Relaxed structures: amorphous SiO2/HfO2 with an oxide layer of 75% B and 25% Mg

Each slab has the added oxide between SiO2 below and HfO2 above. Learned potentials melted, quenched and relaxed it. DFT then relaxed only its middle, for up to 12 steps.

A slab (B6Hf24Mg2O107Si24), relaxed in r2SCAN:
163
Lattice="10.5 0 0 0 10.5 0 0 0 29" pbc="T T F"
O 8.34 2.939 5.425
O 9.342 5.638 5.664
O 2.795 9.296 5.855
O 4.373 0.968 6.013
O 0.444 3.66 6.023
O 0.24 7.899 5.988
Si 9.357 4.074 6.111
O 2.63 5.498 6.129
O 7.881 7.636 6.385
O 5.598 9.187 6.435
Si 9.432 7.019 6.532
O 2.979 3.093 6.63
O 5.832 3.13 6.553
Si 4.148 9.952 6.56
O 5.072 6.774 6.722
Si 1.552 8.604 6.728
Si 7.42 2.819 6.833
Si 1.805 4.212 6.755
Si 4.413 2.364 6.861
Si 6.339 7.835 6.999
Si 3.541 6.37 7.177
O 8.438 3.956 7.509
O 2.469 7.542 7.592
O 0.802 9.751 7.591
O 7.462 1.465 7.766
O 9.897 6.681 8.072
O 1.189 4.68 8.211
O 3.784 10.035 8.153
O 4.423 2.023 8.449
O 3.766 5.393 8.452
O 6.7 7.83 8.577
Si 0.62 0.262 8.831
O 9.77 1.144 8.817
O 1.883 1.278 8.831
Si 3.447 0.871 9.014
Si 0.252 5.694 9.072
Si 8.202 1.289 9.221
O 6.232 5.159 9.325
Si 4.645 5.402 9.786
Si 6.577 6.73 9.769
O 9.689 4.854 9.972
O 7.767 2.609 10.059
O 7.874 0.039 10.191
O 1.055 6.617 10.156
O 0.699 9.909 10.192
O 5.068 6.88 10.419
O 3.727 0.538 10.555
O 3.867 4.487 10.83
O 7.859 6.667 10.777
Si 8.846 5.413 11.227
Si 7.279 2.845 11.585
O 5.964 10.113 11.575
Si 0.888 6.891 11.746
Si 4.392 10.139 11.737
O 5.684 2.996 11.771
Si 0.405 10.001 11.76
O 3.598 8.739 11.865
Si 7.601 10.471 11.885
O 8.068 4.233 12.004
O 9.359 10.163 12.147
Si 4.292 3.71 12.19
O 9.951 6.171 12.202
O 0.511 8.417 12.23
O 7.651 1.532 12.447
O 1.375 0.568 12.506
O 3.033 2.749 12.544
O 2.235 6.562 12.534
O 4.005 0.436 13.128
Si 3.231 7.763 13.147
Si 2.653 1.319 13.203
Mg 9.114 8.267 13.188
O 7.477 9.42 13.276
O 4.572 4.7 13.417
O 4.641 7.055 13.538
B 5.285 5.868 13.639
O 6.604 5.832 13.954
O 2.521 8.567 14.297
O 2.342 1.549 14.78
O 9.039 7.166 14.771
Hf 6.613 9.64 15.112
O 9.233 3.922 15.166
Hf 7.973 5.464 15.333
O 0.234 2.147 15.77
B 1.66 2.065 15.823
O 5.068 8.665 15.761
O 6.307 0.864 15.967
B 9.678 3.049 16.05
Mg 2.77 9.313 16.004
B 9.015 7.782 16.096
O 7.922 8.731 16.174
O 10.285 8.415 16.408
O 6.666 4.726 16.557
O 2.165 2.29 17.045
O 8.735 6.585 17.02
B 10.453 9.578 17.016
O 1.17 10.243 17.074
O 9.221 2.897 17.358
O 3.903 10.318 17.482
O 4.09 6.295 17.581
O 2.785 8.235 17.633
O 9.467 10.381 17.614
Hf 5.404 1.092 17.711
Hf 4.944 8.227 17.708
O 4.652 3.026 17.776
Hf 0.334 1.51 18.021
Hf 5.408 4.935 18.054
O 6.372 6.931 18.448
O 6.347 9.713 18.356
O 1.019 5.758 18.47
O 7.002 1.562 18.908
O 0.937 3.446 18.894
B 0.39 4.682 18.912
Hf 8.178 6.526 18.985
Hf 3.033 2.84 19.102
Hf 2.579 6.805 19.088
Hf 8.092 10.148 19.133
Hf 8.18 3.07 19.178
Hf 2.631 9.815 19.158
O 7.021 4.657 19.334
O 1.678 1.118 19.385
O 9.588 4.805 19.482
O 8.879 8.319 19.511
O 4.209 1.276 19.637
O 9.435 1.382 19.631
O 3.849 4.719 19.61
O 1.444 8.347 19.708
O 4.168 8.356 19.671
O 2.944 3.046 21.275
O 8.195 3.046 21.266
O 2.945 6.545 21.277
O 8.196 6.546 21.265
O 2.944 10.048 21.276
O 8.195 10.047 21.266
O 0.223 3.043 21.466
O 5.47 3.042 21.471
O 0.223 6.543 21.464
O 5.47 6.541 21.469
O 0.221 10.041 21.467
O 5.47 10.042 21.471
Hf 4.357 1.292 21.763
Hf 9.609 1.292 21.751
Hf 4.357 4.791 21.762
Hf 9.609 4.792 21.75
Hf 4.358 8.291 21.761
Hf 9.61 8.292 21.75
Hf 1.692 3.041 22.858
Hf 6.946 3.041 22.853
Hf 1.691 6.541 22.858
Hf 6.946 6.541 22.852
Hf 1.692 10.041 22.859
Hf 6.946 10.04 22.853
O 2.986 1.295 23.235
O 8.239 1.294 23.223
O 2.986 4.792 23.234
O 8.239 4.794 23.221
O 2.987 8.294 23.232
O 8.238 8.293 23.22
O 0.545 1.292 23.279
O 5.799 1.291 23.284
O 0.545 4.793 23.28
O 5.799 4.792 23.284
O 0.544 8.29 23.28
O 5.798 8.291 23.284

A slab (B6Hf24Mg2O107Si24), relaxed in r2SCAN:
163
Lattice="10.5 0 0 0 10.5 0 0 0 28" pbc="T T F"
O 9.453 3.037 5.043
O 6.88 1.986 5.054
O 0.9 5.006 5.147
O 8.8 5.603 5.268
O 7.811 8.13 5.289
O 8.746 0.333 5.427
O 3.539 5.602 5.445
O 6.226 5.941 5.547
Si 8.409 1.913 5.63
O 4.389 0.881 5.706
Si 9.922 4.499 5.663
O 1.839 7.519 5.658
O 4.967 3.49 5.753
Si 2.026 5.938 5.911
Si 7.684 6.596 5.89
Si 5.539 1.998 5.976
O 10.185 8.838 5.976
Si 8.664 9.329 6.037
O 2.057 10.131 5.958
Si 4.941 5.082 6.063
Si 1.22 8.806 6.4
Si 3.386 0.126 6.747
O 8.416 2.32 7.201
O 10.035 4.465 7.292
O 3.985 9.291 7.433
O 5.978 1.661 7.522
O 1.813 5.718 7.512
O 7.998 6.759 7.505
O 8.048 9.364 7.557
O 4.933 5.23 7.667
O 3.024 1.074 7.991
O 1.264 8.725 8.022
O 1.68 3.224 8.089
Si 0.859 4.606 8.206
O 5.887 7.891 8.216
Si 7.259 2.281 8.316
Si 7.469 8.053 8.357
Si 4.512 8.521 8.735
Si 2.853 2.411 8.824
O 6.811 3.737 8.87
O 4.23 3.195 9.045
Si 5.327 4.365 8.955
O 10.044 10.409 9.273
O 3.601 7.339 9.366
Si 0.642 9.233 9.41
O 7.763 1.326 9.495
O 0.437 4.805 9.765
O 7.826 8.071 9.906
O 4.805 9.586 9.992
O 5.214 5.365 10.214
O 0.073 7.931 10.216
Si 9.078 0.789 10.299
O 2.404 2.014 10.304
O 1.87 9.763 10.326
Si 3.929 6.283 10.559
O 2.681 5.314 10.832
O 9.828 1.887 11.119
Si 1.164 4.928 11.209
Si 7.853 8.723 11.386
O 8.489 10.191 11.367
Si 4.98 9.701 11.609
Si 10.444 7.614 11.806
Si 2.279 2.236 11.857
O 4.256 7.151 11.878
Si 1.959 9.811 11.929
O 6.339 8.843 11.96
O 1.301 3.538 12.134
O 0.442 6.088 12.084
O 8.886 7.789 12.251
O 3.495 9.531 12.328
O 5.339 0.616 12.401
O 1.553 0.851 12.42
O 3.68 2.365 12.637
O 0.929 8.711 12.559
Mg 10.198 1.933 12.991
B 4.692 6.639 13.083
B 4.52 1.421 13.21
O 4.627 5.326 13.313
O 6.486 2.857 13.772
O 8.876 2.916 13.939
B 7.718 2.309 14.042
O 5.216 7.534 13.988
O 10 0.459 14.54
O 7.659 0.922 14.525
O 4.478 1.207 14.556
Hf 5.607 4.317 14.712
B 6.432 7.331 14.66
Mg 6.001 10.282 14.804
O 6.852 5.994 14.876
O 1.552 1.365 15.027
O 7.073 8.478 14.992
B 8.772 0.394 15.191
B 0.656 0.438 15.363
O 3.884 3.952 15.717
Hf 3.102 2.026 16.12
O 0.783 10.092 16.444
O 8.711 10.358 16.406
O 6.547 3.869 16.53
O 6.058 10.172 16.727
O 3.377 0.032 16.774
O 1.63 3.473 16.814
O 1.22 6.959 16.758
O 3.67 7.111 16.756
O 8.897 7.138 16.773
Hf 7.704 5.505 17.008
Hf 2.576 5.322 17.076
O 6.389 7.051 17.054
Hf 7.611 8.774 17.139
Hf 2.481 8.756 17.16
O 9.429 1.895 17.909
O 4.11 2.109 17.869
O 9.428 4.985 17.954
Hf 10.351 7.019 18.208
Hf 4.995 0.141 18.269
Hf 10.275 0.127 18.269
Hf 0.202 3.326 18.296
Hf 5.539 3.459 18.325
O 4.128 5.122 18.318
Hf 4.987 7.099 18.392
O 9.207 8.884 18.495
O 3.903 8.834 18.603
O 1.363 5.297 18.745
O 1.227 8.75 18.719
O 1.269 1.594 18.804
O 6.414 1.72 18.816
O 6.708 5.211 18.785
O 6.442 8.794 18.837
O 0.102 3.486 20.417
O 5.353 3.491 20.426
O 0.101 6.99 20.418
O 5.353 6.991 20.425
O 0.103 10.491 20.422
O 5.354 10.494 20.425
O 2.633 3.493 20.613
O 7.882 3.494 20.619
O 2.632 6.991 20.617
O 7.882 6.995 20.625
O 2.634 10.49 20.616
O 7.883 10.496 20.62
Hf 1.518 1.741 20.898
Hf 6.768 1.744 20.909
Hf 1.52 5.24 20.899
Hf 6.77 5.244 20.91
Hf 1.52 8.741 20.901
Hf 6.771 8.745 20.908
Hf 4.104 3.491 22.008
Hf 9.358 3.491 22.006
Hf 4.106 6.99 22.009
Hf 9.36 6.991 22.009
Hf 4.106 10.491 22.008
Hf 9.357 10.493 22.008
O 0.156 1.742 22.378
O 2.961 1.744 22.424
O 5.404 1.741 22.385
O 8.213 1.744 22.433
O 0.156 5.239 22.374
O 2.961 5.241 22.43
O 5.404 5.242 22.384
O 8.214 5.242 22.435
O 0.156 8.736 22.377
O 2.962 8.742 22.431
O 5.404 8.741 22.381
O 8.214 8.747 22.435

A slab (B6Hf24Mg2O107Si24), relaxed in r2SCAN:
163
Lattice="10.5 0 0 0 10.5 0 0 0 29" pbc="T T F"
O 8.882 0.385 5.246
O 0.942 1.291 5.339
O 3.593 0.827 5.473
O 0.524 9.231 5.468
O 6.196 0.616 5.558
O 0.556 6.672 5.7
Si 10.387 0.167 5.826
O 7.774 2.646 6.039
O 2.601 3.229 5.981
Si 7.65 1.052 6.092
Si 2.325 1.642 6.082
O 9.667 4.363 6.197
O 2.803 8.039 6.205
Si 1.197 8.036 6.321
O 5.389 7.23 6.388
Si 4.857 0.524 6.457
O 7.023 5.058 6.462
Si 8.195 3.984 6.818
O 4.294 5.002 6.793
Si 0.125 5.529 6.767
Si 5.708 5.776 7.05
Si 4.173 8.086 7.066
Si 2.924 4.26 7.196
O 4.696 9.592 7.158
O 10.269 0.291 7.436
O 1.544 5.079 7.427
O 7.701 0.554 7.644
O 2.305 1.253 7.685
O 4.858 1.587 7.714
O 9.619 6.216 7.861
O 0.794 8.129 7.919
O 8.791 8.791 8.341
Si 8.999 10.402 8.346
O 8.339 3.732 8.415
Si 3.509 1.893 8.592
O 3.242 3.494 8.601
O 5.988 5.991 8.637
O 3.883 7.493 8.559
Si 9.894 7.629 8.597
Si 4.745 6.585 9.609
O 9.262 0.376 9.846
O 3.687 0.974 9.896
Si 7.863 3.878 9.973
O 6.233 3.853 10.141
O 3.596 5.574 10.063
O 10.12 7.316 10.138
O 8.382 5.295 10.579
O 5.899 9.782 10.551
O 8.325 2.567 10.831
Si 4.762 0.396 10.964
O 5.233 7.202 11.064
Si 8.841 1.078 11.237
B 3.183 4.947 11.19
Si 9.063 6.653 11.163
O 7.966 7.868 11.339
O 5.502 1.719 11.509
Si 5.451 3.339 11.457
O 3.877 3.815 11.554
Si 7.013 9.162 11.626
O 2.144 5.503 11.896
O 7.863 10.493 11.996
O 10.083 1.218 12.231
O 0.358 3.7 12.172
O 3.909 10.258 12.185
O 2.15 1.664 12.378
O 10.012 6.221 12.398
B 5.165 7.537 12.417
Si 0.736 5.189 12.692
Si 0.684 2.239 12.803
O 6.101 3.797 12.838
O 6.064 8.552 12.862
Si 3.027 0.618 13.247
O 4.424 7.019 13.421
O 2.088 10.153 14.087
O 4.002 1.349 14.344
O 1.095 5.299 14.265
O 0.728 2.376 14.393
Hf 4.955 3.251 14.405
O 3.338 4.222 14.421
O 8.461 4.514 14.743
B 7.314 5.246 14.812
Hf 3.059 6.233 14.837
O 7.177 6.602 14.971
Mg 5.718 8.116 15.04
O 2.005 7.835 15.138
O 6.165 4.605 15.338
Si 1.555 9.349 15.374
O 10.482 9.659 15.472
Hf 1.283 3.708 15.71
B 8.626 3.757 15.97
O 7.89 2.533 16.137
O 4.562 6.68 16.25
O 4.92 9.666 16.173
O 4.854 2.65 16.315
O 9.987 3.792 16.515
Hf 3.958 0.9 16.627
O 2.367 5.295 16.588
B 9.753 9.214 16.553
O 9.584 7.869 16.762
O 2.258 9.926 16.764
O 2.256 2.345 16.918
Hf 6.537 6.089 17.031
O 7.958 4.633 17.132
O 6.859 8.082 17.197
Hf 6.5 2.876 17.497
O 9.29 10.038 17.545
O 5.809 0.949 17.814
O 5.396 4.763 17.978
Hf 3.547 5.941 18.036
Hf 5.691 9.411 18.111
O 2.002 7.3 18.365
Hf 8.731 8.096 18.574
Hf 9.266 4.469 18.707
O 10.397 6.119 18.748
O 4.284 8.007 18.738
O 3.48 0.684 18.752
B 0.721 7.184 18.77
Hf 2.042 9.528 18.842
Mg 9.501 1.078 18.871
Hf 1.967 2.409 18.929
O 0.12 3.054 18.961
O 7.657 6.291 18.977
O 7.827 2.766 19.093
O 3.076 4.262 19.091
O 0.933 0.615 19.152
O 0.252 8.424 19.197
O 7.457 9.543 19.166
O 5.294 2.639 20.249
O 5.302 6.095 20.304
O 5.288 9.685 20.293
O 8.748 0.867 20.744
O 8.77 4.499 20.72
O 2.83 2.468 20.847
Hf 4.29 4.406 20.841
O 8.698 7.892 20.756
O 2.825 9.513 20.776
Hf 4.38 0.921 20.87
O 2.949 6.206 20.899
Hf 4.379 7.824 20.911
Hf 7.245 2.638 21.127
Hf 7.245 6.141 21.127
Hf 7.245 9.639 21.13
O 6.357 4.389 21.745
O 6.355 0.889 21.752
O 0.33 2.629 21.784
O 0.329 6.135 21.786
O 6.354 7.889 21.754
O 0.329 9.633 21.795
Hf 9.767 0.887 22.5
Hf 9.769 4.387 22.487
Hf 9.767 7.887 22.496
O 3.408 0.885 22.673
Hf 2.081 2.634 22.72
O 3.409 4.389 22.672
Hf 2.082 6.136 22.722
O 3.412 7.887 22.683
Hf 2.082 9.633 22.726
O 8.553 2.637 22.846
O 8.551 6.131 22.842
O 8.55 9.633 22.853
O 1.042 0.887 23.569
O 1.042 4.382 23.56
O 1.041 7.881 23.567

A slab (B6Hf24Mg2O107Si24), relaxed in r2SCAN:
163
Lattice="10.5 0 0 0 10.5 0 0 0 29" pbc="T T F"
O 8.595 2.858 5.465
O 0.786 3.398 5.641
O 10.207 0.818 5.73
O 5.875 2.416 5.787
O 2.65 5.409 5.804
O 3.262 2.797 5.94
O 3.583 8.041 6.013
O 1.741 9.798 6.006
Si 10.053 2.413 6.068
O 4.184 0.282 6.226
Si 2.167 3.931 6.345
Si 7.246 3.088 6.367
O 9.866 8.601 6.424
Si 4.482 1.883 6.471
Si 0.245 10.005 6.54
O 7.181 4.684 6.649
O 5.073 6.066 6.578
Si 3.532 6.531 6.618
O 7.477 7.368 6.615
Si 3.209 9.513 6.601
Si 6.567 6.095 7.152
Si 8.673 8.107 7.448
O 10.048 2.59 7.678
O 7.49 2.323 7.776
O 2.063 4.099 7.979
O 4.572 2.184 8.06
O 2.935 6.519 8.138
O 0.291 10.341 8.13
O 3.147 9.309 8.203
O 8.343 9.506 8.242
Si 8.811 2.454 8.698
O 8.938 7.068 8.717
O 6.499 6.269 8.773
Si 2.335 5.307 9.05
Si 9.527 10.202 9.14
O 8.763 3.801 9.533
O 9.03 1.16 9.634
Si 4.202 2.178 9.629
O 0.856 5.349 9.742
Si 3.546 9.755 9.71
Si 7.664 6.779 9.752
O 3.348 0.838 9.902
O 5.082 9.413 10.107
O 3.352 3.397 10.207
O 3.326 5.667 10.343
O 5.652 2.156 10.38
O 7.266 8.14 10.509
O 9.846 9.305 10.452
O 2.6 9.085 10.842
O 7.776 5.662 10.924
Si 8.498 4.214 11.053
Si 6.312 9.259 11.139
O 7.1 0.181 11.331
Si 0.608 5.452 11.336
Si 6.651 1.731 11.549
Si 3.329 4.524 11.564
O 0.315 7.025 11.572
O 7.727 2.953 11.739
O 9.86 4.529 11.836
Si 10.151 8.473 11.804
O 1.821 4.827 12.189
Si 2.299 9.187 12.418
O 3.701 3.156 12.509
O 5.771 8.769 12.6
O 0.715 9.364 12.644
O 4.267 5.552 12.7
O 8.855 8.143 12.738
O 5.917 1.711 12.998
O 2.81 7.849 13.139
O 3.038 10.453 13.151
Si 4.704 2.587 13.552
Si 3.668 6.654 13.733
B 8.876 7.126 13.669
O 7.849 6.238 13.879
B 5.933 8.351 13.877
B 2.87 0.628 14.307
Mg 6.131 5.448 14.325
O 5.128 7.277 14.323
O 3.932 1.535 14.627
O 5.185 3.696 14.643
O 9.893 6.963 14.588
O 6.797 8.912 14.781
O 2.92 6.054 15.045
O 1.851 0.528 15.185
O 8.697 3.791 15.19
Hf 8.893 5.697 15.779
O 2.349 3.258 15.995
O 6.865 5.669 16.222
Hf 4.541 2.683 16.376
O 6.389 2.107 16.492
Hf 8.342 2.423 16.482
Hf 7.62 9.194 16.531
Hf 2.165 5.2 16.642
Hf 1.574 1.621 16.808
O 0.107 5.146 16.917
O 8.691 0.316 16.951
O 10.271 2.44 17.226
O 8.685 7.618 17.199
O 4.179 4.483 17.337
O 3.436 1.411 17.584
O 6.068 9.738 17.582
O 4.834 7.385 17.75
Hf 5.93 5.776 17.945
O 8.29 3.892 18.027
O 2.266 6.477 18.198
O 0.713 0.269 18.279
O 1.878 3.744 18.646
B 7.252 3.199 18.739
Hf 10.379 4.011 18.746
O 6.077 3.839 18.823
B 6.28 9.47 18.898
O 7.578 1.89 18.979
B 1.042 9.692 19.045
Hf 9.144 0.622 19.131
O 7.245 6.424 19.244
Hf 3.536 7.513 19.181
O 2.325 9.294 19.234
Hf 8.849 7.394 19.283
O 7.646 9.354 19.275
Mg 3.778 0.404 19.361
Hf 3.794 3.841 19.359
O 10.075 5.817 19.679
O 10.35 9.178 19.658
O 5.146 9.337 19.701
O 10.139 2.24 19.804
O 4.533 5.737 19.771
O 4.531 2.143 19.859
O 3.629 0.49 21.427
O 8.88 0.496 21.421
O 3.625 3.994 21.424
O 8.874 3.996 21.422
O 3.628 7.494 21.427
O 8.877 7.487 21.424
O 0.905 0.489 21.622
O 6.157 0.49 21.613
O 0.903 3.99 21.627
O 6.152 3.99 21.614
O 0.905 7.484 21.625
O 6.154 7.491 21.615
Hf 5.039 2.239 21.905
Hf 10.29 2.239 21.908
Hf 5.038 5.74 21.904
Hf 10.288 5.737 21.914
Hf 5.038 9.241 21.908
Hf 10.292 9.237 21.907
Hf 2.376 0.487 23.012
Hf 7.626 0.49 23.004
Hf 2.377 3.988 23.013
Hf 7.623 3.989 23.005
Hf 2.376 7.486 23.014
Hf 7.623 7.489 23.006
O 1.228 2.238 23.439
O 3.669 2.239 23.378
O 6.476 2.24 23.431
O 8.917 2.242 23.377
O 1.229 5.737 23.445
O 3.672 5.74 23.381
O 6.476 5.74 23.43
O 8.918 5.739 23.386
O 1.227 9.236 23.437
O 3.67 9.242 23.384
O 6.477 9.24 23.432
O 8.918 9.243 23.374

A slab (B6Hf24Mg2O107Si24), relaxed in r2SCAN:
163
Lattice="10.5 0 0 0 10.5 0 0 0 28" pbc="T T F"
O 2.804 2.815 5.093
O 8.186 3.61 5.074
O 5.684 2.677 5.24
O 4.209 0.537 5.303
O 9.304 6.249 5.33
O 0.268 4.088 5.413
O 7.726 0.898 5.458
O 0.856 7.983 5.515
Si 4.201 2.12 5.665
Si 7.235 2.443 5.748
Si 9.264 4.665 5.747
O 6.186 9.282 5.736
O 3.549 8.567 5.823
O 8.827 8.846 5.757
Si 1.425 3.113 5.984
Si 9.853 7.605 6.066
Si 4.667 9.713 6.124
Si 7.643 9.903 6.149
O 0.707 1.694 6.378
Si 2.077 8.446 6.499
O 1.689 9.894 7.103
O 4.124 2.274 7.271
O 8.797 4.752 7.302
O 7.365 2.613 7.371
O 1.978 3.761 7.369
Si 0.971 0.713 7.661
O 2.145 7.383 7.731
O 10.065 7.369 7.693
O 4.688 10.034 7.713
O 7.71 10.076 7.76
Si 2.926 2.761 8.238
Si 7.881 3.848 8.288
O 10.11 0.345 8.424
O 1.993 1.491 8.668
Si 0.854 7.152 8.696
Si 8.745 10.233 9.005
O 6.762 4.693 9.073
Si 4.636 9.899 9.337
O 8.789 3.169 9.439
O 3.564 3.625 9.422
O 0.92 5.819 9.6
O 0.859 8.461 9.67
O 8.606 8.783 9.727
O 4.657 0.92 9.911
O 5.997 9.255 9.895
O 3.388 9.074 10
O 8.421 0.71 10.257
O 6.85 6.913 10.331
Si 7.229 8.438 10.505
Si 6.633 5.353 10.562
Si 8.285 2.251 10.678
Si 2.009 8.67 10.791
O 6.676 2.391 10.931
Si 3.843 4.064 10.945
O 5.108 5.082 11.059
Si 5.283 1.615 11.221
Si 1.297 5.749 11.203
O 2.484 4.698 11.53
O 7.786 4.906 11.608
O 1.952 7.211 11.569
O 4.23 2.722 11.763
O 1.602 9.84 11.83
O 9.174 2.789 11.933
O 10.447 5.254 11.963
O 7.478 8.872 12.066
O 5.424 0.473 12.388
Si 9.125 4.374 12.384
B 7.227 8.271 13.216
O 6.799 6.983 13.255
Si 1.912 9.941 13.422
B 5.597 0.912 13.657
O 3.109 8.895 13.723
O 2.29 0.92 13.934
O 6.341 2.045 13.899
O 8.989 4.448 14
B 6.111 6.437 14.299
O 0.627 9.49 14.316
O 7.33 8.933 14.44
O 4.954 0.36 14.739
O 6.426 5.221 14.809
O 4.573 3.257 14.91
O 5.048 7.094 14.885
B 5.832 2.755 14.959
O 9.347 7.866 15.108
O 1.966 3.55 15.251
Hf 4.251 9.07 15.285
B 8.194 8.532 15.438
Hf 3.015 1.931 15.451
Mg 4.388 5.183 15.558
Si 0.271 8.542 15.563
Hf 8.129 4.308 15.75
O 1.506 7.562 15.9
O 6.667 2.877 16.072
O 2.966 9.878 16.588
O 9.69 3.306 16.677
O 2.736 5.603 16.663
O 7.853 8.717 16.745
O 10.38 9.417 16.902
Hf 1.19 4.007 16.99
O 8.132 5.865 17.002
B 1.81 6.729 17.021
O 4.339 1.973 17.103
O 5.236 8.791 17.087
O 1.698 1.936 17.214
O 5.295 5.615 17.287
O 0.552 5.958 17.394
Mg 1.244 0.073 17.63
Hf 6.459 7.247 17.6
Hf 6.187 2.114 18.102
O 2.587 7.389 18.145
O 7.829 0.775 18.203
O 7.648 3.42 18.498
Hf 3.803 9.185 18.528
Hf 8.99 9.303 18.514
Hf 9.241 2.301 18.555
O 2.471 3.984 18.629
Hf 3.802 5.588 18.574
Hf 9.391 5.965 18.628
Hf 3.252 2.067 18.78
O 2.54 0.189 19.039
O 10.258 0.451 19.03
O 7.811 7.529 18.991
O 5.101 0.579 19.087
O 4.995 3.621 19.086
O 10.291 4.036 19.09
O 5.016 7.401 19.136
O 10.279 7.681 19.099
O 3.875 2.201 20.729
O 9.126 2.209 20.732
O 3.88 5.707 20.728
O 9.128 5.705 20.734
O 3.879 9.212 20.732
O 9.13 9.206 20.733
O 1.154 2.206 20.928
O 6.404 2.204 20.926
O 1.156 5.705 20.922
O 6.406 5.707 20.93
O 1.156 9.205 20.93
O 6.408 9.206 20.923
Hf 0.042 0.455 21.216
Hf 5.289 0.454 21.216
Hf 0.04 3.956 21.217
Hf 5.293 3.955 21.212
Hf 0.042 7.455 21.217
Hf 5.294 7.457 21.214
Hf 2.627 2.204 22.316
Hf 7.875 2.204 22.316
Hf 2.628 5.704 22.311
Hf 7.879 5.705 22.319
Hf 2.628 9.205 22.318
Hf 7.877 9.205 22.316
O 1.479 0.456 22.744
O 3.921 0.457 22.692
O 6.728 0.455 22.742
O 9.169 0.458 22.687
O 1.481 3.958 22.742
O 3.922 3.954 22.682
O 6.73 3.955 22.741
O 9.171 3.957 22.692
O 1.481 7.452 22.742
O 3.922 7.457 22.684
O 6.731 7.459 22.744
O 9.172 7.455 22.69

A slab (B6Hf24Mg2O107Si24), relaxed in r2SCAN:
163
Lattice="10.5 0 0 0 10.5 0 0 0 28" pbc="T T F"
O 7.322 1.73 5.134
O 6.641 9.567 5.213
O 9.236 10.458 5.242
O 7.495 7.1 5.399
O 0.609 8.67 5.358
O 7.77 4.581 5.451
O 1.306 0.767 5.602
Si 7.697 0.242 5.686
O 10.034 6.24 5.665
O 4.83 7.526 5.801
O 2.22 6.694 5.859
Si 6.352 8.117 5.945
Si 0.179 10.134 5.897
Si 7.357 3.101 6.04
Si 8.454 5.959 6.042
O 3.028 2.708 6.072
O 4.219 4.967 6.162
Si 0.727 7.261 6.159
Si 3.73 6.478 6.426
O 5.844 3.1 6.657
Si 1.938 1.7 6.774
Si 4.263 3.494 6.828
O 8.655 2.882 6.969
O 7.672 0.173 7.32
O 6.643 8.289 7.528
O 0.143 10.117 7.527
O 0.671 2.4 7.575
O 8.443 6.073 7.675
O 0.541 7.594 7.76
O 2.887 0.908 7.861
O 3.634 6.554 8.023
Si 9.725 2.888 8.156
Si 7.491 9.409 8.329
O 3.903 3.24 8.421
Si 0.024 8.908 8.608
O 8.915 8.812 8.748
O 10.012 4.357 8.791
Si 9.328 5.783 8.991
Si 3.506 1.802 9.07
O 4.664 0.874 9.616
O 9.406 2.132 9.586
Si 3.4 6.261 9.587
O 6.684 9.675 9.659
O 2.22 5.142 9.849
O 0.716 9.144 10.004
O 2.557 2.361 10.237
O 4.747 5.595 10.208
O 9.406 6.568 10.278
O 3.171 7.648 10.378
Si 5.67 0.014 10.534
Si 2.105 3.821 10.807
O 5.812 3.417 11.043
Si 10.069 2.231 11.116
O 0.421 0.883 11.291
O 6.571 1.152 11.254
O 0.601 3.518 11.267
O 4.821 9.504 11.445
Si 4.857 4.641 11.492
Si 0.717 9.805 11.507
B 5.805 2.203 11.661
Si 3.518 8.569 11.679
O 3.306 4.147 11.966
O 2.254 9.512 11.993
O 8.98 2.491 12.281
O 10.137 9.203 12.527
O 4.899 1.976 12.674
O 5.421 5.412 12.776
O 3.907 7.608 12.929
B 8.494 2.607 13.575
O 7.117 2.672 13.73
Si 4.88 6.611 13.748
O 1.372 4.893 13.794
B 9.923 9.831 13.797
O 8.584 0.018 13.858
O 0.503 0.292 14.049
Si 5.761 1.856 14.068
O 6.181 7.362 14.305
O 6.22 0.327 14.352
Hf 2.873 4.039 14.373
B 7.436 10.182 14.466
Mg 10.235 4.617 14.636
O 9.259 2.911 14.666
O 1.99 2.299 14.834
O 3.999 5.846 14.876
O 10 8.892 14.942
O 9.575 6.426 15.036
O 4.728 2.588 15.063
Si 1.207 0.976 15.291
B 6.929 7.813 15.343
O 7.435 9.082 15.342
B 9.955 7.655 15.437
O 2.27 0.192 16.305
O 7.328 7.075 16.433
O 0.084 1.172 16.512
O 2.636 4.291 16.471
O 7.924 0.858 16.701
O 10.376 4.331 16.706
O 7.835 4.249 16.756
O 2.456 7.775 16.777
O 4.949 7.847 16.785
O 10.074 7.728 16.873
Mg 8.98 9.631 16.926
O 4.904 0.684 16.959
Hf 8.964 2.539 16.954
Hf 4.022 2.58 17.027
O 5.059 4.339 16.976
Hf 3.778 6.065 17.041
Hf 8.96 5.892 17.154
Hf 3.728 9.441 17.189
O 2.339 2.401 18.202
Hf 1.215 4.197 18.212
Hf 1.123 0.696 18.307
Hf 6.523 0.676 18.251
Hf 6.377 7.726 18.299
Hf 1.127 7.77 18.294
O 7.524 9.367 18.267
Hf 6.492 4.252 18.351
O 2.287 5.926 18.448
O 7.575 2.491 18.526
O 2.353 9.54 18.646
O 10.318 9.612 18.618
O 5.082 2.522 18.748
O 10.292 2.494 18.69
O 7.594 6.025 18.658
O 10.306 5.98 18.737
O 4.999 6.091 18.742
O 5.043 9.442 18.79
O 0.949 0.755 20.41
O 6.198 0.755 20.4
O 0.948 4.253 20.407
O 6.196 4.258 20.4
O 0.95 7.758 20.406
O 6.197 7.754 20.398
O 3.671 0.758 20.593
O 8.923 0.755 20.6
O 3.667 4.255 20.592
O 8.922 4.257 20.6
O 3.671 7.756 20.6
O 8.92 7.759 20.595
Hf 4.787 2.507 20.879
Hf 10.039 2.507 20.892
Hf 4.784 6.005 20.881
Hf 10.035 6.009 20.885
Hf 4.787 9.508 20.879
Hf 10.039 9.506 20.891
Hf 2.205 0.755 21.991
Hf 7.451 0.754 21.986
Hf 2.201 4.254 21.99
Hf 7.448 4.255 21.986
Hf 2.201 7.755 21.99
Hf 7.448 7.755 21.985
O 0.906 2.507 22.367
O 3.35 2.506 22.409
O 6.155 2.508 22.353
O 8.595 2.506 22.413
O 0.903 6.01 22.358
O 3.345 6.002 22.41
O 6.15 6.006 22.357
O 8.593 6.008 22.409
O 0.909 9.505 22.365
O 3.351 9.509 22.409
O 6.155 9.507 22.354
O 8.597 9.504 22.413
